Relaxed structures from a DFT study of Ge on P's site at the perfect screw dislocation in GaP (F-43m)

They can include metastable forms and reference structures, such as a clean host or a free molecule. Learned potentials proposed many of the starting structures, and made any amorphous part.

The defect in the dipole's cell (Ga288GeP287, charge -1), relaxed in r2SCAN:
576
Lattice="20.4179 -18.8984 1.9269 19.8643 18.8984 -1.9277 0 0 15.4207" pbc="T T T"
Ga 28.945 9.835 -0.938
P 13.314 8.975 -0.709
P 26.704 9.1 -0.728
Ga 13.309 6.62 -0.643
Ga 15.536 9.785 -0.57
Ga 24.45 13.035 -0.575
P 17.797 5.886 -0.483
P 24.484 5.942 -0.543
Ga 20.02 6.694 -0.468
P 20.009 9.055 -0.509
Ga 22.234 9.863 -0.548
P 15.536 12.144 -0.536
P 22.225 12.226 -0.489
Ga 17.754 12.955 -0.452
Ga 17.827 3.528 -0.343
P 17.734 15.314 -0.31
Ga 19.943 16.136 -0.284
Ga 39.162 0.385 0.028
P 19.879 18.491 -0.026
Ga 5.565 0.46 0.096
Ga 28.872 0.499 0.279
P 24.705 -3.514 0.369
Ga 13.575 -2.844 0.366
Ga 26.934 -2.697 0.447
P 5.476 2.807 0.369
Ga 34.582 3.464 0.412
P 32.367 2.625 0.576
Ga 7.7 3.557 0.607
Ga 11.348 -6.054 0.741
P 11.393 -3.735 0.66
P 7.701 5.927 0.709
P 29.225 -6.674 0.807
Ga 30.08 6.68 0.865
P 9.941 9.036 0.948
P 30.082 9.047 0.942
Ga 9.934 6.672 1.027
P 9.088 -6.701 1.071
Ga 31.448 -5.91 1.163
Ga 27.841 3.665 1.237
P 27.826 6.001 1.165
Ga 12.182 9.779 1.17
Ga 25.589 9.886 1.237
P 31.428 -3.526 1.257
P 12.238 2.677 1.294
P 14.441 5.851 1.327
P 25.589 12.253 1.307
Ga 6.767 -2.663 1.45
Ga 16.666 6.654 1.423
Ga 23.366 6.725 1.391
P 16.66 9.015 1.374
P 23.36 9.088 1.365
Ga 18.883 9.822 1.42
Ga 14.408 12.929 1.378
P 4.555 -3.499 1.518
Ga 33.667 -2.813 1.529
P 10.302 -0.553 1.5
P 25.632 2.794 1.517
Ga 14.455 3.49 1.469
P 21.142 5.917 1.467
P 18.873 12.182 1.469
Ga 21.093 12.993 1.463
P 18.948 2.74 1.62
Ga 21.165 3.556 1.603
P 21.062 15.351 1.615
P 33.533 -0.462 1.838
Ga 12.44 0.353 1.843
Ga 25.59 0.42 1.822
P 16.819 -0.436 1.947
P 23.404 -0.381 1.907
Ga 2.202 0.422 1.927
Ga 19.025 0.386 1.895
Ga 35.772 0.353 1.933
P 6.688 -0.324 2.002
P 19.228 -16.156 2.203
Ga 21.439 -15.336 2.217
P 21.336 -3.548 2.198
Ga 16.885 -2.792 2.187
Ga 23.552 -2.727 2.234
P 21.417 -12.977 2.35
P 19.146 -6.717 2.347
P 14.671 -3.606 2.313
P 35.73 2.703 2.294
Ga 4.361 3.587 2.309
Ga 16.934 -12.253 2.394
Ga 23.639 -12.171 2.422
P 16.931 -9.887 2.444
P 23.637 -9.808 2.45
Ga 19.155 -9.079 2.395
Ga 14.681 -5.965 2.442
Ga 21.369 -5.906 2.35
P 14.709 -13.061 2.49
P 25.867 -6.637 2.506
P 28.131 -3.48 2.517
Ga 10.196 -2.801 2.497
Ga 25.864 -8.998 2.578
P 8.826 2.885 2.62
Ga 31.219 3.491 2.627
Ga 12.456 -9.111 2.652
P 12.459 -6.753 2.667
Ga 28.11 -5.854 2.679
P 31.219 5.865 2.726
Ga 8.745 0.564 2.894
Ga 28.877 0.568 2.86
Ga 28.949 9.852 2.918
P 11.081 5.868 3.021
P 32.605 -6.766 3.085
Ga 7.963 -5.863 3.058
P 28.964 2.892 3.133
Ga 11.079 3.498 3.119
Ga 26.709 6.74 3.139
P 13.303 9.009 3.146
P 26.71 9.103 3.137
P 7.987 -3.485 3.218
Ga 30.344 -2.798 3.246
Ga 13.311 6.645 3.213
P 24.484 5.947 3.313
P 20.007 9.049 3.346
Ga 15.532 9.795 3.285
Ga 22.231 9.857 3.307
P 15.526 12.155 3.32
Ga 24.448 13.028 3.274
P 34.817 -3.611 3.435
Ga 24.507 3.584 3.432
P 17.79 5.875 3.373
Ga 20.014 6.687 3.386
P 22.224 12.219 3.365
Ga 17.747 12.962 3.404
Ga 3.408 -2.724 3.503
P 15.589 2.699 3.455
P 22.288 2.776 3.548
Ga 17.812 3.514 3.514
P 17.721 15.322 3.547
Ga 37.027 -2.795 3.558
Ga 19.933 16.141 3.575
P 26.818 -0.324 3.744
P 3.271 -0.378 3.833
P 20.143 -0.408 3.842
P 36.968 -0.437 3.8
Ga 15.627 0.354 3.816
Ga 22.335 0.42 3.813
Ga 39.17 0.385 3.848
P 19.856 18.496 3.836
P 13.38 -0.46 3.917
Ga 32.577 0.346 3.906
Ga 5.45 0.428 3.916
P 22.566 -16.122 4.121
P 18.006 -3.583 4.126
Ga 20.219 -2.763 4.097
Ga 18.086 -15.384 4.16
P 24.696 -3.499 4.222
Ga 13.524 -2.81 4.22
P 5.488 2.798 4.225
P 18.065 -13.02 4.301
Ga 20.288 -12.208 4.285
P 20.282 -9.845 4.325
P 22.5 -6.674 4.302
Ga 18.029 -5.942 4.269
Ga 26.913 -2.663 4.29
P 30.436 -0.552 4.253
Ga 34.591 3.488 4.284
P 24.76 -12.953 4.355
Ga 15.812 -9.112 4.388
Ga 22.508 -9.036 4.361
P 15.809 -6.751 4.354
Ga 24.728 -5.862 4.39
Ga 13.588 -12.272 4.461
Ga 26.985 -12.165 4.526
P 13.59 -9.912 4.531
P 26.986 -9.808 4.53
P 11.277 -3.51 4.496
P 32.376 2.675 4.457
Ga 7.69 3.673 4.503
Ga 11.299 -5.905 4.59
P 7.685 6.002 4.578
P 29.232 -6.7 4.668
Ga 30.072 6.669 4.715
Ga 29.223 -9.059 4.75
P 9.943 9.044 4.806
P 30.078 9.038 4.791
P 9.08 -6.675 4.933
Ga 9.939 6.683 4.881
Ga 31.494 -6.051 5.006
P 27.835 5.938 5.031
P 31.534 -3.733 5.088
Ga 27.839 3.567 5.135
Ga 12.182 9.785 5.054
Ga 25.577 9.894 5.089
P 12.226 2.63 5.179
P 14.434 5.836 5.179
Ga 23.36 6.722 5.247
P 16.657 9.011 5.225
P 23.355 9.085 5.22
P 25.574 12.251 5.165
Ga 14.406 12.927 5.246
Ga 6.786 -2.698 5.278
Ga 14.448 3.467 5.333
P 21.137 5.918 5.321
Ga 16.661 6.648 5.278
Ga 18.882 9.822 5.274
P 18.875 12.184 5.32
Ga 21.097 12.997 5.316
P 4.562 -3.512 5.366
Ga 33.717 -2.846 5.382
P 25.614 2.805 5.372
Ga 8.717 0.522 5.511
P 18.946 2.739 5.471
Ga 21.162 3.558 5.453
P 21.071 15.358 5.464
Ga 25.695 0.453 5.646
P 33.777 -0.491 5.706
P 16.814 -0.444 5.741
Ga 19.009 0.383 5.717
P 6.58 -0.373 5.791
P 23.474 -0.366 5.756
Ga 2.195 0.421 5.809
Ga 35.929 0.357 5.79
Ga 12.351 0.317 5.913
Ga 16.876 -2.798 6.026
P 19.225 -16.16 6.052
Ga 21.438 -15.344 6.067
P 14.664 -3.614 6.136
P 21.342 -3.541 6.059
Ga 23.558 -2.715 6.096
P 35.754 2.7 6.145
Ga 4.358 3.585 6.148
P 21.417 -12.983 6.203
P 19.149 -6.713 6.207
Ga 21.372 -5.902 6.208
Ga 16.938 -12.245 6.253
Ga 23.639 -12.175 6.277
P 16.933 -9.881 6.305
P 23.632 -9.816 6.303
Ga 19.157 -9.075 6.253
Ga 14.679 -5.974 6.282
P 28.09 -3.515 6.343
P 14.714 -13.045 6.356
Ga 25.861 -9.022 6.429
P 25.854 -6.661 6.355
P 8.821 2.761 6.41
Ga 12.452 -9.117 6.473
P 12.451 -6.755 6.462
Ga 28.089 -5.876 6.525
Ga 31.174 3.495 6.513
Ga 10.195 -2.894 6.566
P 30.418 -0.564 6.566
P 31.203 5.868 6.585
Ga 28.944 9.838 6.772
Ga 7.944 -5.874 6.926
Ga 30.341 -2.894 6.9
P 10.29 -0.57 6.908
Ga 11.04 3.499 6.949
P 11.067 5.864 6.872
P 32.599 -6.761 6.992
P 28.95 2.77 7.034
Ga 26.696 6.759 6.964
P 13.312 8.98 6.998
P 26.701 9.11 6.979
P 7.947 -3.511 7.105
Ga 13.308 6.623 7.066
Ga 15.535 9.786 7.14
Ga 24.45 13.035 7.136
P 17.798 5.886 7.229
P 24.481 5.945 7.165
Ga 20.02 6.694 7.243
P 20.009 9.056 7.203
Ga 22.234 9.864 7.164
P 15.533 12.145 7.175
P 22.225 12.226 7.223
P 34.811 -3.615 7.321
P 15.615 2.706 7.316
Ga 24.498 3.582 7.302
Ga 17.752 12.956 7.258
Ga 37.02 -2.798 7.426
Ga 3.421 -2.716 7.353
P 22.277 2.776 7.399
Ga 17.827 3.528 7.369
P 17.732 15.315 7.401
Ga 19.942 16.136 7.426
P 26.705 -0.384 7.646
Ga 32.492 0.308 7.557
Ga 22.317 0.418 7.636
P 3.35 -0.366 7.693
P 20.111 -0.405 7.684
P 36.977 -0.444 7.705
Ga 15.79 0.364 7.667
Ga 39.165 0.384 7.728
P 19.875 18.491 7.681
P 13.639 -0.487 7.754
Ga 5.565 0.46 7.806
Ga 20.205 -2.759 7.949
P 22.56 -16.121 7.979
Ga 18.098 -15.375 8.016
P 17.99 -3.577 7.979
Ga 28.835 0.536 7.964
Ga 20.292 -12.208 8.139
Ga 18.019 -5.938 8.123
P 24.694 -3.519 8.077
Ga 13.575 -2.843 8.076
P 5.476 2.806 8.079
Ga 34.579 3.462 8.126
P 18.071 -13.016 8.155
P 24.761 -12.953 8.213
P 20.283 -9.848 8.179
Ga 15.802 -9.106 8.245
Ga 22.507 -9.041 8.217
P 15.796 -6.742 8.211
P 22.496 -6.682 8.158
Ga 24.723 -5.877 8.245
Ga 26.922 -2.712 8.172
Ga 13.574 -12.258 8.321
P 32.359 2.627 8.285
Ga 7.7 3.556 8.317
Ga 26.981 -12.148 8.41
P 13.57 -9.887 8.386
P 26.985 -9.794 8.398
P 11.393 -3.734 8.371
P 7.701 5.926 8.42
P 29.224 -6.684 8.519
Ga 11.349 -6.053 8.451
Ga 29.228 -9.047 8.608
Ga 30.079 6.684 8.578
Ga 9.934 6.672 8.738
P 9.94 9.036 8.66
P 30.082 9.05 8.652
P 9.088 -6.699 8.781
Ga 31.447 -5.91 8.862
Ga 27.824 3.697 8.937
P 27.818 6.025 8.866
Ga 12.181 9.784 8.879
P 31.422 -3.535 8.958
P 12.238 2.678 9.005
P 14.44 5.854 9.037
Ga 25.589 9.886 8.95
P 25.59 12.253 9.019
Ga 16.666 6.655 9.134
Ga 23.367 6.726 9.103
P 16.658 9.016 9.085
P 23.36 9.089 9.076
Ga 18.882 9.824 9.132
Ga 14.402 12.935 9.087
P 4.554 -3.499 9.229
Ga 33.662 -2.807 9.236
Ga 6.766 -2.662 9.161
P 10.302 -0.553 9.212
P 25.626 2.796 9.22
Ga 14.455 3.493 9.18
P 21.143 5.917 9.179
P 18.871 12.184 9.181
Ga 21.091 12.994 9.175
P 18.95 2.74 9.331
Ga 21.166 3.555 9.315
P 21.059 15.352 9.327
P 33.562 -0.457 9.533
Ga 25.569 0.418 9.516
P 23.387 -0.384 9.607
Ga 2.199 0.421 9.636
Ga 12.441 0.353 9.554
Ga 19.027 0.386 9.607
Ga 35.787 0.355 9.628
P 16.821 -0.436 9.658
P 6.687 -0.324 9.714
P 19.226 -16.159 9.912
Ga 21.438 -15.339 9.926
P 21.332 -3.55 9.908
Ga 16.885 -2.792 9.898
Ga 23.547 -2.729 9.944
P 14.672 -3.605 10.023
P 35.731 2.705 10.004
Ga 4.361 3.586 10.019
P 21.414 -12.98 10.059
Ga 16.932 -12.254 10.105
Ga 23.635 -12.176 10.132
Ga 19.154 -9.081 10.106
P 19.144 -6.719 10.057
Ga 21.366 -5.908 10.061
P 14.706 -13.062 10.201
P 16.929 -9.889 10.155
P 23.631 -9.815 10.159
P 25.854 -6.654 10.215
Ga 14.682 -5.965 10.152
P 28.114 -3.514 10.206
Ga 10.196 -2.801 10.208
Ga 25.856 -9.009 10.289
P 8.825 2.885 10.331
Ga 12.457 -9.109 10.363
P 12.46 -6.752 10.376
Ga 28.091 -5.869 10.384
Ga 31.214 3.486 10.355
P 31.22 5.865 10.435
Ga 28.848 0.611 10.548
Ga 8.745 0.564 10.605
Ga 28.95 9.852 10.63
P 11.08 5.87 10.732
P 32.6 -6.762 10.794
Ga 7.964 -5.862 10.77
P 28.944 2.926 10.816
Ga 11.078 3.499 10.829
P 7.987 -3.485 10.929
Ga 30.33 -2.787 10.934
Ga 13.309 6.649 10.924
Ga 26.712 6.739 10.855
P 13.301 9.013 10.857
P 26.711 9.102 10.851
P 24.486 5.947 11.024
Ga 15.53 9.799 10.995
Ga 22.232 9.857 11.019
P 15.522 12.159 11.029
Ga 24.448 13.027 10.986
P 34.811 -3.607 11.144
Ga 24.51 3.583 11.142
P 17.791 5.875 11.083
Ga 20.015 6.687 11.097
P 20.007 9.049 11.057
P 22.224 12.219 11.076
Ga 17.743 12.965 11.114
Ga 3.406 -2.724 11.215
P 15.59 2.7 11.165
Ga 17.814 3.514 11.225
Ga 37.021 -2.791 11.267
P 22.291 2.775 11.259
P 17.716 15.325 11.258
Ga 19.928 16.142 11.286
P 26.79 -0.317 11.427
P 3.267 -0.378 11.545
P 36.967 -0.434 11.509
Ga 15.63 0.354 11.527
Ga 22.341 0.419 11.525
P 13.382 -0.46 11.628
P 20.147 -0.407 11.555
Ga 5.447 0.427 11.628
Ga 32.608 0.35 11.611
Ga 39.168 0.385 11.558
P 19.849 18.498 11.55
P 22.565 -16.123 11.831
P 18.008 -3.582 11.837
Ga 20.221 -2.762 11.809
Ga 18.085 -15.382 11.869
P 24.698 -3.498 11.929
Ga 13.524 -2.81 11.931
Ge 30.429 -0.535 11.899
P 5.487 2.798 11.936
P 18.066 -13.018 12.011
Ga 20.288 -12.208 11.995
P 20.282 -9.845 12.035
P 22.499 -6.674 12.013
Ga 18.03 -5.941 11.979
Ga 26.92 -2.655 11.975
Ga 34.598 3.507 11.997
P 24.759 -12.954 12.066
Ga 15.813 -9.11 12.099
Ga 22.507 -9.036 12.071
P 15.81 -6.749 12.065
Ga 24.727 -5.861 12.098
Ga 13.587 -12.27 12.174
Ga 26.984 -12.166 12.236
P 13.59 -9.91 12.24
P 26.985 -9.81 12.24
P 11.278 -3.509 12.207
P 32.401 2.69 12.172
Ga 7.69 3.673 12.213
Ga 11.299 -5.905 12.301
P 7.685 6.002 12.289
P 29.233 -6.7 12.375
Ga 30.076 6.666 12.427
Ga 29.221 -9.055 12.461
P 9.943 9.047 12.517
P 30.079 9.036 12.502
P 9.08 -6.675 12.643
Ga 9.938 6.686 12.592
Ga 31.499 -6.053 12.728
P 27.841 5.929 12.746
P 31.533 -3.749 12.792
Ga 12.183 9.783 12.771
Ga 25.579 9.889 12.803
P 12.225 2.63 12.889
Ga 27.848 3.553 12.851
P 14.434 5.836 12.889
P 16.657 9.012 12.934
P 23.356 9.083 12.931
P 25.575 12.248 12.877
Ga 6.785 -2.699 12.989
Ga 14.447 3.468 13.043
P 21.139 5.917 13.033
Ga 16.661 6.648 12.987
Ga 23.363 6.72 12.959
Ga 18.882 9.822 12.983
P 18.874 12.185 13.029
Ga 14.405 12.93 12.96
Ga 21.097 12.997 13.026
P 4.561 -3.513 13.077
Ga 33.702 -2.839 13.09
P 25.618 2.805 13.084
Ga 8.716 0.522 13.222
P 18.949 2.739 13.182
Ga 21.166 3.557 13.165
P 21.07 15.358 13.174
Ga 25.704 0.454 13.348
P 33.797 -0.484 13.424
Ga 19.014 0.383 13.43
P 6.579 -0.373 13.501
P 16.817 -0.443 13.453
P 23.484 -0.366 13.472
Ga 2.191 0.421 13.522
Ga 35.935 0.355 13.511
Ga 12.351 0.317 13.623
Ga 16.877 -2.797 13.737
P 19.225 -16.159 13.762
Ga 21.437 -15.343 13.777
P 14.665 -3.614 13.847
P 21.348 -3.538 13.771
Ga 23.566 -2.715 13.805
P 21.417 -12.982 13.913
P 19.152 -6.709 13.918
Ga 21.375 -5.898 13.919
P 35.759 2.703 13.855
Ga 4.357 3.586 13.859
Ga 16.945 -12.234 13.963
Ga 23.639 -12.174 13.987
P 16.938 -9.873 14.015
P 23.633 -9.814 14.014
Ga 19.161 -9.069 13.964
Ga 14.679 -5.973 13.993
P 28.099 -3.505 14.044
P 14.725 -13.029 14.067
Ga 25.863 -9.019 14.138
P 25.858 -6.658 14.064
P 8.821 2.761 14.121
Ga 12.452 -9.117 14.184
P 12.451 -6.755 14.172
Ga 28.091 -5.865 14.227
Ga 31.191 3.489 14.216
Ga 10.195 -2.895 14.276
P 30.436 -0.567 14.331
P 31.207 5.865 14.297
Ga 7.944 -5.875 14.637
Ga 30.355 -2.882 14.606
P 10.289 -0.571 14.617
P 11.067 5.863 14.582
P 32.602 -6.766 14.714
Ga 11.039 3.498 14.659
Ga 26.704 6.745 14.681
P 7.947 -3.512 14.815
P 28.968 2.748 14.756
P 34.808 -3.612 15.029
P 15.615 2.706 15.025
Ga 24.503 3.579 15.015
Ga 37.016 -2.795 15.14
Ga 3.42 -2.715 15.063
P 22.282 2.775 15.112
Ga 32.479 0.294 15.267
P 3.349 -0.366 15.403
P 20.119 -0.403 15.398
P 26.724 -0.372 15.37
P 36.974 -0.442 15.432
Ga 15.79 0.364 15.376
Ga 22.329 0.417 15.353
P 13.639 -0.487 15.464
P 22.559 -16.12 15.69
Ga 18.1 -15.372 15.727
P 17.993 -3.575 15.69
Ga 20.208 -2.758 15.659
Ga 20.295 -12.205 15.849
Ga 18.021 -5.936 15.834
P 18.075 -13.013 15.866
P 24.762 -12.951 15.924
P 20.287 -9.844 15.89
Ga 22.511 -9.037 15.927
P 15.797 -6.741 15.922
P 22.502 -6.678 15.869
Ga 13.576 -12.256 16.031
Ga 15.803 -9.104 15.956
Ga 24.73 -5.871 15.953
Ga 26.982 -12.145 16.12
P 13.571 -9.885 16.097
P 26.987 -9.79 16.108
Ga 29.229 -9.041 16.319
